Relaxed surfaces of RhTe2 (Pa-3)

Miller indices refer to the conventional cell with roughly a = 6.5 Å. A slab's termination, or an adsorbate's site, needn't be the most stable one. Unless it was free, the lattice is the bulk crystal's, which may come from another functional.

A (100) slab with CH3 added as an adsorbate (CH3Rh8Te16), relaxed in RPBE with the first 12 atoms held:
28
Lattice="6.578 0 0 0 6.578 0 0 0 25.9281" pbc="T T F"
Te 2.34 2.288 5.911
Te 0.949 5.577 5.911
Rh 0.068 3.256 6.948
Rh 3.221 6.545 6.948
Te 5.758 0.78 7.466
Te 4.109 4.069 7.466
Te 2.434 0.927 9.253
Te 0.855 4.216 9.253
Rh 0.009 0.086 10.082
Rh 3.28 3.375 10.082
Te 5.739 2.529 10.907
Te 4.128 5.818 10.907
Te 2.467 2.545 12.537
Te 0.828 5.813 12.513
Rh 3.282 0.091 13.315
Rh 6.573 3.37 13.356
Te 5.71 0.92 14.168
Te 4.151 4.231 14.227
Te 2.403 0.764 15.85
Te 0.823 4.033 15.957
Rh 6.477 6.497 16.424
Rh 3.331 3.201 16.492
Te 5.566 2.158 17.429
Te 4.345 5.456 17.838
H 6.512 4.5 19.387
C 5.52 4.881 19.642
H 4.938 4.127 20.183
H 5.6 5.804 20.229
